Relaxed structures from a DFT study of these cases:
- an O dangling bond (backed by one Ge) with added H near the interface of GeO2 on Ge(001) (model 2)
- an O dangling bond (backed by one Ge) near the interface of GeO2 on Ge(001) (model 2)

They can include metastable forms and reference structures, such as a clean host or a free molecule. Learned potentials proposed many of the starting structures, and made any amorphous part.

A periodic cell (Ge124H5O64, charge +1), relaxed in r2SCAN:
193
Lattice="11.3532 0 0 0 11.3532 0 -0.3471 0.6245 28.2975" pbc="T T T"
O 6.208 8.164 0.03
O 11.11 2.508 0.056
Ge 4.559 4.329 0.099
Ge 7.617 1.653 0.203
O 0.64 8.395 0.156
O 4.017 9.788 0.259
O 9.854 10.164 0.871
O 9.552 4.497 1.017
Ge 5.228 8.961 1.286
Ge 2.9 5.7 1.425
Ge 5.845 2.83 1.547
Ge 11.066 9.022 1.541
Ge 8.711 11.337 1.64
Ge 2.252 0.748 1.741
Ge 0.384 2.435 1.73
Ge 8.42 5.7 1.674
Ge 1.371 4.401 2.842
Ge 4.14 7.288 2.818
Ge 6.914 10.133 2.802
Ge 9.824 7.315 2.856
Ge 4.191 1.634 2.954
Ge 1.299 10.221 2.997
Ge 9.934 1.503 3.114
Ge 6.965 4.371 3.079
Ge 11.268 5.849 4.241
Ge 5.581 0.165 4.333
Ge 2.733 8.692 4.287
Ge 8.326 8.676 4.267
Ge 8.465 2.985 4.415
Ge 2.806 3.099 4.37
Ge 5.55 5.911 4.351
Ge 11.275 0.128 4.564
Ge 1.306 7.268 5.717
Ge 4.17 10.088 5.747
Ge 1.397 1.632 5.803
Ge 6.995 1.578 5.784
Ge 9.896 4.444 5.756
Ge 4.158 4.5 5.814
Ge 7.006 7.276 5.775
Ge 9.753 10.05 5.791
Ge 2.781 0.18 7.185
Ge 8.401 0.158 7.21
Ge -0.048 3.035 7.201
Ge 5.589 3.04 7.181
Ge 8.447 5.848 7.162
Ge 2.717 5.89 7.203
Ge 5.585 8.692 7.19
Ge 11.217 8.65 7.168
Ge 4.178 1.611 8.61
Ge 9.856 1.595 8.592
Ge 1.333 4.449 8.647
Ge 7.019 4.447 8.595
Ge 9.843 7.238 8.626
Ge 4.166 7.281 8.615
Ge 1.305 10.116 8.551
Ge 6.992 10.113 8.634
Ge 8.439 3.028 9.996
Ge 5.589 5.845 10.032
Ge 2.727 8.72 9.972
Ge 8.408 8.659 10.021
Ge -0.075 11.532 10.02
Ge 5.595 11.568 10.026
Ge 2.761 3.021 10.051
Ge -0.093 5.845 10.065
Ge 7.008 1.656 11.433
Ge 1.36 7.296 11.418
Ge 4.143 10.138 11.379
Ge 9.851 10.075 11.407
Ge 1.337 1.602 11.476
Ge 4.188 4.43 11.491
Ge 9.828 4.415 11.464
Ge 6.981 7.27 11.477
Ge 8.392 11.504 12.747
Ge -0.067 8.671 12.84
Ge 5.5 8.717 12.819
Ge -0.095 3.023 12.896
Ge 5.619 3.041 12.95
Ge 8.406 5.829 12.887
Ge 2.779 5.909 12.859
Ge 2.81 11.539 12.859
Ge 9.789 1.503 14.183
Ge 1.41 10.065 14.221
Ge 6.929 10.161 14.165
Ge 1.348 4.519 14.26
Ge 9.911 7.206 14.258
Ge 4.234 1.545 14.35
Ge 7.013 4.476 14.431
Ge 4.142 7.334 14.356
Ge 8.271 8.585 15.4
Ge -0.003 11.523 15.505
Ge 8.406 2.882 15.639
Ge 2.817 3.105 15.567
Ge -0.089 5.842 15.801
Ge 5.879 6.301 15.791
Ge 2.692 8.691 15.824
Ge 5.642 11.441 15.833
O 7.13 7.483 16.194
H 3.663 3.966 16.516
Ge 1.229 1.795 16.8
O 8.819 9.493 16.808
Ge 10.123 3.979 16.935
Ge 7.076 1.569 17.195
Ge 10.405 10.12 17.233
Ge 1.048 7.47 17.289
Ge 4.068 10.113 17.273
O 5.261 6.198 17.471
O 0.064 2.922 17.563
O -0.035 8.747 17.891
O 5.942 2.693 18.061
Ge 2.624 0.553 18.367
O 9.197 4.263 18.424
O 4.624 8.944 18.533
O 10.044 11.265 18.523
O 1.662 6.644 18.753
Ge 5.313 7.353 18.796
Ge 8.416 0.473 18.934
O 7.446 10.345 19.068
O 3.378 1.961 19.195
Ge 5.039 2.364 19.518
O 1.602 10.989 19.488
O 6.808 7.699 19.677
Ge 9.82 4.255 20.041
O 4.397 6.406 19.978
O 5.717 0.892 20.205
Ge 1.132 5.903 20.247
H 8.559 1.215 20.258
O 10.736 5.736 20.263
Ge 7.306 9.226 20.358
O 10.772 2.85 20.482
O 1.826 4.287 20.503
O 5.206 3.631 20.701
O 8.372 4.062 20.991
Ge 1.046 11.265 21.107
Ge 4.996 5.29 21.174
O 8.764 8.916 21.282
O 10.68 11.022 21.326
Ge 0.903 3.062 21.385
O 1.618 1.493 21.596
O 1.51 6.881 21.653
O 6.336 9.936 21.682
Ge 5.691 11.563 21.803
O 6.46 5.873 21.953
O 1.713 9.957 22.038
O 3.938 8.291 22.327
Ge 9.769 9.94 22.316
Ge 7.831 4.9 22.399
O 3.811 5.365 22.455
O 4.114 11.306 22.491
Ge 2.937 6.856 22.655
O 6.474 1.379 22.81
Ge 3.257 9.834 22.804
O 9.168 5.941 22.861
O 0.498 3.65 22.979
H 7.308 8.37 23.2
O 10.466 8.622 23.244
O 8.763 10.91 23.373
O 7.478 3.875 23.747
Ge 9.45 7.338 23.811
O 7.676 8.03 24.038
Ge 6.702 2.389 24.203
O 0.492 11.082 24.198
H 1.204 10.429 24.314
O 2.59 6.964 24.373
O 2.915 9.768 24.543
Ge 0.908 3.309 24.638
O 2.559 2.742 24.737
O 5.33 2.878 25.144
Ge 8.476 11.284 25.057
O 7.862 1.554 25.211
O 5.051 8.201 25.285
O 0.663 4.859 25.377
O 10.113 7.057 25.355
Ge 3.276 8.241 25.358
O -0.124 2.151 25.45
Ge 6.7 8.602 25.577
O 7.119 10.281 25.612
Ge 0.111 11.792 25.746
Ge 3.798 2.772 25.964
O 9.847 11.173 26.131
Ge 10.735 5.665 26.223
O 9.335 4.668 26.537
O 7.502 7.536 26.666
O 3.845 1.313 26.937
O 2.502 8.162 26.891
O 1.307 11.335 26.933
O 3.47 4.154 26.989
H 6.605 1.789 27.229
O 5.342 6.092 27.634
O 0.118 6.374 27.619
Ge 2.691 11.793 27.961
Ge 9.146 3.834 28.08
Ge 1.292 7.609 28.085
Ge 6.618 7.187 28.177

A periodic cell (Ge124H5O64, charge +1), relaxed in r2SCAN:
193
Lattice="11.3532 0 0 0 11.3532 0 -0.3471 0.6245 28.2975" pbc="T T T"
O 11.097 2.52 0.05
Ge 4.552 4.349 0.103
O 6.205 8.195 0.092
Ge 7.617 1.669 0.183
O 0.632 8.383 0.155
O 3.977 9.787 0.28
O 9.843 10.17 0.862
O 9.53 4.51 1.008
Ge 5.192 8.972 1.314
Ge 2.88 5.69 1.449
Ge 5.84 2.84 1.538
Ge 11.049 9.019 1.531
Ge 8.388 5.717 1.645
Ge 8.692 11.34 1.623
Ge 2.228 0.755 1.741
Ge 0.359 2.441 1.726
Ge 4.112 7.29 2.833
Ge 9.797 7.317 2.846
Ge 6.891 10.148 2.804
Ge 4.175 1.644 2.944
Ge 1.347 4.397 2.855
Ge 1.276 10.223 2.992
Ge 9.908 1.505 3.107
Ge 6.954 4.384 3.07
Ge 11.242 5.857 4.239
Ge 5.561 0.18 4.334
Ge 5.532 5.912 4.35
Ge 2.707 8.697 4.293
Ge 8.306 8.683 4.261
Ge 8.445 2.992 4.409
Ge 2.787 3.096 4.373
Ge 11.251 0.13 4.556
Ge 1.281 7.272 5.72
Ge 4.149 10.095 5.743
Ge 1.375 1.629 5.8
Ge 6.975 1.589 5.784
Ge 9.874 4.447 5.754
Ge 4.139 4.503 5.812
Ge 6.987 7.281 5.77
Ge 9.732 10.054 5.789
Ge 2.759 0.18 7.184
Ge 8.378 0.163 7.206
Ge -0.068 3.035 7.195
Ge 5.569 3.045 7.182
Ge 2.696 5.892 7.2
Ge 8.425 5.852 7.16
Ge 5.564 8.696 7.185
Ge 11.195 8.655 7.17
Ge 4.154 1.613 8.606
Ge 9.836 1.596 8.589
Ge 1.313 4.449 8.641
Ge 6.999 4.452 8.594
Ge 9.82 7.241 8.624
Ge 4.146 7.284 8.612
Ge 1.287 10.117 8.555
Ge 6.97 10.117 8.629
Ge 2.739 3.021 10.047
Ge 8.42 3.029 9.992
Ge 5.57 5.85 10.032
Ge 2.71 8.719 9.975
Ge 8.389 8.667 10.018
Ge -0.096 11.533 10.021
Ge 5.568 11.566 10.021
Ge -0.115 5.842 10.056
Ge 6.983 1.655 11.421
Ge 1.333 7.291 11.411
Ge 4.128 10.135 11.386
Ge 9.83 10.078 11.413
Ge 1.317 1.602 11.476
Ge 4.163 4.431 11.485
Ge 9.811 4.412 11.461
Ge 6.968 7.276 11.474
Ge 8.367 11.514 12.745
Ge -0.092 8.659 12.84
Ge 5.497 8.721 12.826
Ge -0.112 3.023 12.899
Ge 5.597 3.038 12.936
Ge 8.395 5.835 12.879
Ge 2.75 5.906 12.851
Ge 2.78 11.532 12.86
Ge 9.755 1.518 14.186
Ge 1.377 10.053 14.222
Ge 6.932 10.163 14.181
Ge 4.213 1.543 14.336
Ge 1.324 4.522 14.265
Ge 9.895 7.197 14.275
Ge 4.116 7.334 14.336
Ge 6.989 4.484 14.403
Ge 8.258 8.571 15.43
Ge -0.072 11.486 15.498
Ge 8.393 2.931 15.64
Ge 2.788 3.09 15.554
Ge -0.097 5.839 15.831
Ge 5.843 6.288 15.755
Ge 2.681 8.684 15.814
Ge 5.614 11.438 15.822
O 7.07 7.49 16.179
H 3.615 3.925 16.54
Ge 1.187 1.759 16.746
O 8.82 9.365 16.907
Ge 10.105 3.988 16.984
Ge 7.07 1.572 17.141
Ge 1.08 7.453 17.311
Ge 4.056 10.1 17.265
Ge 10.396 10.069 17.263
O 5.245 6.16 17.445
O 0.028 2.873 17.529
O 0.02 8.746 17.921
O 5.992 2.641 18.131
Ge 2.585 0.537 18.315
O 9.254 4.237 18.527
O 4.627 8.92 18.514
O 10.014 11.165 18.594
Ge 5.322 7.333 18.749
O 1.734 6.649 18.77
Ge 8.426 0.521 18.875
O 3.333 2.01 19.041
O 7.288 10.488 19.045
Ge 4.973 2.325 19.504
O 1.557 11.049 19.478
O 6.871 7.711 19.557
O 4.468 6.4 19.979
Ge 9.979 4.185 20.109
H 8.535 1.268 20.204
Ge 7.441 9.218 20.166
O 5.421 0.782 20.273
O 10.879 5.681 20.319
Ge 1.269 5.902 20.288
O 11.015 2.798 20.401
O 2.013 4.307 20.547
O 5.175 3.568 20.694
Ge 5.105 5.251 21.131
O 8.898 9.071 21.065
Ge 1.147 11.307 21.142
O 8.646 3.895 21.193
Ge 1.086 3.057 21.388
O 10.793 11.111 21.426
O 1.835 1.499 21.62
O 6.427 9.993 21.629
O 6.656 5.809 21.693
O 1.694 6.883 21.677
Ge 5.659 11.683 21.91
O 1.917 9.992 21.973
Ge 9.804 9.991 22.3
Ge 7.958 4.909 22.418
O 4.065 8.301 22.425
O 4.025 5.368 22.495
H 6.651 9.515 22.452
O 6.547 1.553 22.712
Ge 3.101 6.825 22.711
O 0.564 3.637 22.947
O 9.227 5.985 22.92
Ge 3.317 9.798 22.948
O 4.356 11.202 22.926
O 10.419 8.639 23.201
O 8.711 10.941 23.295
O 7.397 4.004 23.791
Ge 9.321 7.436 23.865
O 7.673 8.107 23.973
Ge 6.734 2.461 24.213
O 0.549 11.079 24.169
H 1.168 10.346 24.341
O 2.736 6.858 24.423
Ge 0.917 3.331 24.629
O 2.814 9.647 24.622
O 2.568 2.759 24.743
Ge 8.469 11.282 25.011
O 5.327 2.823 25.147
O 7.902 1.58 25.154
O 0.64 4.881 25.343
O 5.092 8.273 25.332
O -0.119 2.153 25.403
O 10.144 7.13 25.352
Ge 3.342 8.16 25.436
Ge 6.806 8.57 25.457
O 7.133 10.293 25.588
Ge 0.123 11.797 25.706
Ge 3.796 2.772 25.978
O 9.859 11.165 26.058
Ge 10.717 5.712 26.183
O 9.331 4.692 26.511
O 7.511 7.57 26.688
O 1.286 11.346 26.927
O 3.828 1.318 26.955
O 3.479 4.164 26.989
O 2.548 8.07 26.957
H 6.601 1.797 27.213
O 5.305 6.134 27.631
O 0.119 6.346 27.613
Ge 2.665 11.793 27.965
Ge 9.143 3.863 28.056
Ge 1.273 7.58 28.107
Ge 6.594 7.229 28.158

A periodic cell (Ge124H5O64, net moment 1 μB), relaxed in r2SCAN:
193
Lattice="11.3532 0 0 0 11.3532 0 -0.3471 0.6245 28.2975" pbc="T T T"
O 11.104 2.515 0.068
Ge 4.561 4.325 0.103
O 6.181 8.172 0.111
Ge 7.629 1.67 0.178
O 0.646 8.382 0.167
O 3.962 9.782 0.328
O 9.85 10.165 0.875
O 9.531 4.504 1.023
Ge 5.191 8.962 1.337
Ge 2.894 5.698 1.429
Ge 5.848 2.827 1.546
Ge 11.059 9.013 1.538
Ge 8.386 5.716 1.648
Ge 8.697 11.34 1.623
Ge 0.365 2.441 1.743
Ge 2.235 0.756 1.756
Ge 1.358 4.407 2.847
Ge 4.111 7.28 2.848
Ge 6.896 10.147 2.809
Ge 9.799 7.311 2.851
Ge 4.181 1.641 2.958
Ge 1.28 10.221 3.001
Ge 9.909 1.501 3.115
Ge 6.957 4.379 3.075
Ge 11.245 5.853 4.242
Ge 5.563 0.172 4.344
Ge 2.703 8.69 4.303
Ge 8.308 8.679 4.266
Ge 8.443 2.986 4.417
Ge 2.789 3.101 4.375
Ge 5.532 5.903 4.36
Ge 11.25 0.124 4.565
Ge 1.276 7.267 5.729
Ge 1.375 1.629 5.802
Ge 6.973 1.583 5.794
Ge 9.875 4.443 5.759
Ge 4.137 4.499 5.823
Ge 6.987 7.277 5.776
Ge 9.729 10.048 5.798
Ge 4.148 10.088 5.752
Ge 2.755 0.176 7.189
Ge -0.071 3.03 7.202
Ge 5.564 3.038 7.192
Ge 8.423 5.845 7.165
Ge 2.691 5.887 7.21
Ge 11.189 8.648 7.179
Ge 5.561 8.687 7.193
Ge 8.374 11.509 7.216
Ge 4.149 1.607 8.616
Ge 9.832 1.59 8.596
Ge 6.995 4.445 8.602
Ge 9.813 7.234 8.634
Ge 4.141 7.277 8.62
Ge 1.28 10.113 8.56
Ge 6.964 10.108 8.639
Ge 1.307 4.443 8.651
Ge 8.412 3.019 10
Ge 5.561 5.841 10.041
Ge 2.701 8.713 9.98
Ge 8.378 8.655 10.03
Ge -0.104 11.527 10.029
Ge 5.561 11.559 10.031
Ge 2.731 3.014 10.058
Ge 11.228 5.834 10.068
Ge 6.976 1.645 11.433
Ge 1.326 7.285 11.418
Ge 4.113 10.131 11.392
Ge 9.819 10.071 11.417
Ge 1.307 1.596 11.486
Ge 4.156 4.423 11.497
Ge 9.798 4.403 11.471
Ge 6.955 7.264 11.487
Ge -0.102 8.656 12.842
Ge 5.478 8.714 12.83
Ge 8.358 11.502 12.757
Ge -0.127 3.013 12.91
Ge 5.586 3.025 12.95
Ge 8.375 5.813 12.894
Ge 2.737 5.897 12.862
Ge 2.77 11.527 12.871
Ge 9.749 1.502 14.2
Ge 1.361 10.053 14.229
Ge 6.906 10.156 14.185
Ge 1.312 4.511 14.277
Ge 9.883 7.187 14.265
Ge 4.098 7.331 14.345
Ge 4.205 1.53 14.353
Ge 6.977 4.456 14.431
Ge 8.24 8.557 15.409
Ge -0.077 11.484 15.52
Ge 2.775 3.076 15.568
Ge 8.373 2.883 15.666
Ge -0.119 5.837 15.828
Ge 5.821 6.273 15.764
Ge 2.662 8.691 15.82
Ge 5.615 11.44 15.843
O 7.075 7.453 16.157
H 3.609 3.929 16.532
Ge 1.179 1.754 16.782
O 8.798 9.385 16.857
Ge 10.088 3.977 16.976
Ge 7.047 1.562 17.213
Ge 1.047 7.462 17.307
Ge 4.034 10.112 17.275
Ge 10.356 10.081 17.274
O 5.195 6.175 17.436
O 0.038 2.904 17.539
O -0.012 8.754 17.917
O 5.913 2.708 18.038
Ge 2.582 0.548 18.36
O 9.219 4.241 18.5
O 4.531 8.902 18.509
O 9.961 11.22 18.549
O 1.684 6.628 18.75
Ge 5.301 7.346 18.752
O 7.274 10.335 19.04
Ge 8.318 11.753 18.96
O 3.316 2.028 19.071
Ge 4.971 2.385 19.476
O 6.852 7.714 19.492
O 1.595 11.018 19.522
O 4.428 6.428 19.984
Ge 9.91 4.204 20.098
O 5.562 0.893 20.175
H 8.474 1.148 20.281
O 10.813 5.698 20.297
Ge 1.204 5.907 20.278
O 10.929 2.817 20.434
Ge 7.277 9.201 20.373
O 1.936 4.311 20.553
O 5.155 3.636 20.661
O 8.923 9.141 20.965
O 8.534 3.937 21.13
Ge 5.047 5.292 21.153
Ge 1.135 11.286 21.18
Ge 1.017 3.056 21.399
O 10.785 11.113 21.442
O 1.778 1.51 21.616
O 1.62 6.916 21.645
O 6.379 10.046 21.669
O 6.587 5.816 21.804
H 6.9 7.813 21.775
Ge 5.717 11.647 21.804
O 1.865 9.974 22.049
Ge 9.762 9.97 22.263
Ge 7.928 4.894 22.443
O 4.043 8.321 22.379
O 3.932 5.41 22.489
O 6.501 1.569 22.682
Ge 3.03 6.89 22.675
O 4.23 11.357 22.669
O 9.248 5.93 22.907
Ge 3.376 9.866 22.882
O 0.536 3.629 22.978
O 10.407 8.626 23.171
O 8.771 10.975 23.305
O 7.434 3.957 23.817
Ge 9.374 7.387 23.849
O 7.715 7.967 24.01
Ge 6.717 2.416 24.187
O 0.611 11.077 24.226
O 2.648 6.968 24.385
H 1.314 10.425 24.395
Ge 0.922 3.292 24.645
O 3 9.758 24.609
O 2.569 2.708 24.753
Ge 8.46 11.246 25.003
O 7.849 1.526 25.172
O 5.338 2.826 25.166
O 10.244 7.094 25.314
O -0.128 2.139 25.439
O 0.708 4.831 25.406
O 5.122 8.131 25.372
Ge 3.37 8.214 25.392
Ge 6.827 8.509 25.427
O 7.144 10.229 25.58
Ge 0.109 11.78 25.737
Ge 3.806 2.746 25.977
O 9.845 11.151 26.074
Ge 10.774 5.694 26.189
O 9.368 4.7 26.523
O 7.537 7.571 26.719
O 2.537 8.142 26.907
O 3.836 1.298 26.973
O 3.482 4.134 27.001
O 1.259 11.352 26.989
H 6.611 1.799 27.209
O 5.337 6.092 27.644
O 0.153 6.353 27.623
Ge 2.665 11.789 27.983
Ge 9.157 3.867 28.058
Ge 1.308 7.603 28.076
Ge 6.597 7.222 28.159

A periodic cell (Ge124H5O64, net moment 1 μB), relaxed in r2SCAN:
193
Lattice="11.3532 0 0 0 11.3532 0 -0.3471 0.6245 28.2975" pbc="T T T"
O 11.127 2.501 0.048
Ge 4.53 4.326 0.137
O 0.677 8.382 0.161
Ge 7.644 1.594 0.253
Ge 5.152 9.136 0.91
O 9.894 10.129 0.894
O 9.55 4.477 1.045
Ge 5.856 2.794 1.536
Ge 2.93 5.7 1.5
Ge 11.109 8.993 1.556
Ge 2.327 0.672 1.669
Ge 0.444 2.377 1.704
Ge 8.73 11.266 1.704
Ge 8.458 5.671 1.776
Ge 4.331 7.335 2.7
Ge 6.961 9.938 2.773
Ge 4.248 1.547 2.938
Ge 1.428 4.328 2.857
Ge 9.912 7.277 2.904
Ge 1.372 10.177 2.985
Ge 10.001 1.456 3.107
Ge 6.979 4.301 3.106
Ge 2.85 8.639 4.225
Ge -0.011 5.786 4.259
Ge 5.584 5.878 4.336
Ge 8.441 8.646 4.317
Ge 5.666 11.414 4.281
Ge 8.523 2.929 4.412
Ge 2.872 3.023 4.368
Ge -0.002 11.441 4.561
Ge 1.407 7.229 5.689
Ge 4.228 10.047 5.731
Ge 7.05 1.501 5.758
Ge 1.457 1.586 5.812
Ge 4.223 4.445 5.807
Ge 9.94 4.401 5.763
Ge 7.07 7.227 5.764
Ge 9.858 10.005 5.828
Ge 0.001 2.993 7.201
Ge 5.654 2.979 7.167
Ge 2.782 5.839 7.196
Ge 8.493 5.806 7.17
Ge -0.028 8.603 7.175
Ge 5.642 8.647 7.175
Ge 2.844 11.486 7.186
Ge 8.466 11.465 7.209
Ge 4.233 1.573 8.609
Ge 9.902 1.559 8.596
Ge 1.38 4.417 8.643
Ge 7.069 4.398 8.595
Ge 4.223 7.241 8.609
Ge 9.906 7.203 8.617
Ge 1.376 10.075 8.57
Ge 7.041 10.071 8.626
Ge 2.807 2.988 10.046
Ge 8.486 2.99 10.005
Ge 5.637 5.806 10.03
Ge 8.461 8.624 10.013
Ge 2.793 8.678 9.984
Ge -0.028 11.496 10.021
Ge 5.643 11.527 10.027
Ge -0.046 5.81 10.068
Ge 7.044 1.623 11.438
Ge 1.405 7.266 11.421
Ge 9.886 10.047 11.408
Ge 4.192 10.107 11.392
Ge 1.376 1.577 11.475
Ge 4.225 4.403 11.492
Ge 9.867 4.388 11.47
Ge 7.027 7.239 11.473
Ge -0.029 8.646 12.836
Ge 5.549 8.689 12.827
Ge 8.422 11.473 12.755
Ge -0.059 2.998 12.901
Ge 8.44 5.803 12.893
Ge 2.818 5.883 12.867
Ge 2.842 11.514 12.861
Ge 5.65 3.013 12.952
Ge 9.807 1.488 14.186
Ge 1.429 10.053 14.223
Ge 6.954 10.143 14.188
Ge 1.378 4.502 14.267
Ge 9.941 7.193 14.255
Ge 4.255 1.527 14.355
Ge 7.031 4.458 14.433
Ge 4.174 7.321 14.365
Ge 8.302 8.565 15.412
Ge 0.003 11.505 15.51
Ge 8.419 2.866 15.644
Ge 2.833 3.081 15.579
Ge -0.064 5.832 15.799
Ge 5.901 6.285 15.808
Ge 2.717 8.69 15.821
Ge 5.649 11.429 15.851
O 7.179 7.441 16.196
H 3.679 3.936 16.533
Ge 1.225 1.783 16.803
O 8.836 9.454 16.838
Ge 10.13 3.979 16.931
Ge 7.075 1.567 17.209
Ge 1.07 7.476 17.273
Ge 4.057 10.122 17.3
Ge 10.41 10.116 17.25
O 5.286 6.205 17.491
O 0.059 2.912 17.564
O 0.004 8.76 17.892
O 5.939 2.683 18.081
Ge 2.59 0.561 18.403
O 9.186 4.304 18.399
O 4.621 8.945 18.544
O 10.033 11.251 18.545
O 1.692 6.665 18.736
Ge 5.318 7.36 18.819
Ge 8.404 0.466 18.949
O 7.408 10.357 19.083
O 3.339 2.008 19.17
Ge 5.004 2.374 19.526
O 1.551 11.044 19.542
O 6.797 7.72 19.717
Ge 9.782 4.351 20.027
O 4.384 6.418 19.983
O 5.6 0.87 20.215
O 10.723 5.819 20.213
Ge 1.122 5.953 20.23
H 8.534 1.216 20.269
Ge 7.272 9.258 20.398
O 10.702 2.927 20.48
O 1.783 4.321 20.463
O 5.185 3.65 20.697
O 8.328 4.248 20.968
Ge 4.957 5.301 21.192
Ge 0.98 11.32 21.162
O 8.742 8.991 21.302
Ge 0.843 3.131 21.371
O 10.614 11.082 21.39
O 1.546 1.562 21.623
O 1.49 6.936 21.629
O 6.275 9.967 21.695
Ge 5.624 11.587 21.836
O 6.377 5.903 22.026
O 1.67 10.016 22.077
Ge 7.81 5.007 22.434
O 3.733 5.376 22.432
O 3.882 8.339 22.35
Ge 9.689 10.01 22.395
O 4.09 11.323 22.62
Ge 2.9 6.888 22.658
O 6.404 1.478 22.753
O 0.437 3.797 22.931
O 9.085 6.084 22.947
Ge 3.193 9.862 22.883
H 7.171 8.446 23.412
O 10.356 8.712 23.362
O 8.622 10.97 23.413
O 7.542 3.882 23.72
Ge 9.288 7.467 23.96
O 0.353 11.153 24.137
Ge 6.636 2.469 24.164
O 7.603 8.167 24.237
H 0.984 10.429 24.28
O 2.564 6.959 24.371
Ge 0.818 3.436 24.593
O 2.78 9.75 24.602
O 2.472 2.887 24.683
O 5.246 3.057 25.021
Ge 8.334 11.325 25.105
O 7.698 1.59 25.229
O -0.246 2.255 25.323
O 4.984 8.264 25.299
O 0.575 4.958 25.375
Ge 3.216 8.227 25.398
O 10.054 7.135 25.454
Ge -0.022 11.909 25.67
O 7.032 10.358 25.809
Ge 3.736 2.921 25.884
Ge 6.522 8.705 25.976
O 9.743 11.288 26.133
Ge 10.652 5.715 26.275
O 9.285 4.669 26.576
O 7.502 7.452 26.698
O 3.774 1.439 26.804
O 2.47 7.97 26.918
O 1.164 11.489 26.861
O 3.444 4.265 26.964
H 6.633 1.739 27.271
O 5.361 6.083 27.736
O 0.046 6.339 27.709
Ge 2.646 11.825 27.773
O 5.875 8.815 27.991
O 3.614 10.348 27.956
Ge 9.145 3.808 28.112
Ge 1.266 7.536 28.147
Ge 6.657 7.156 28.244
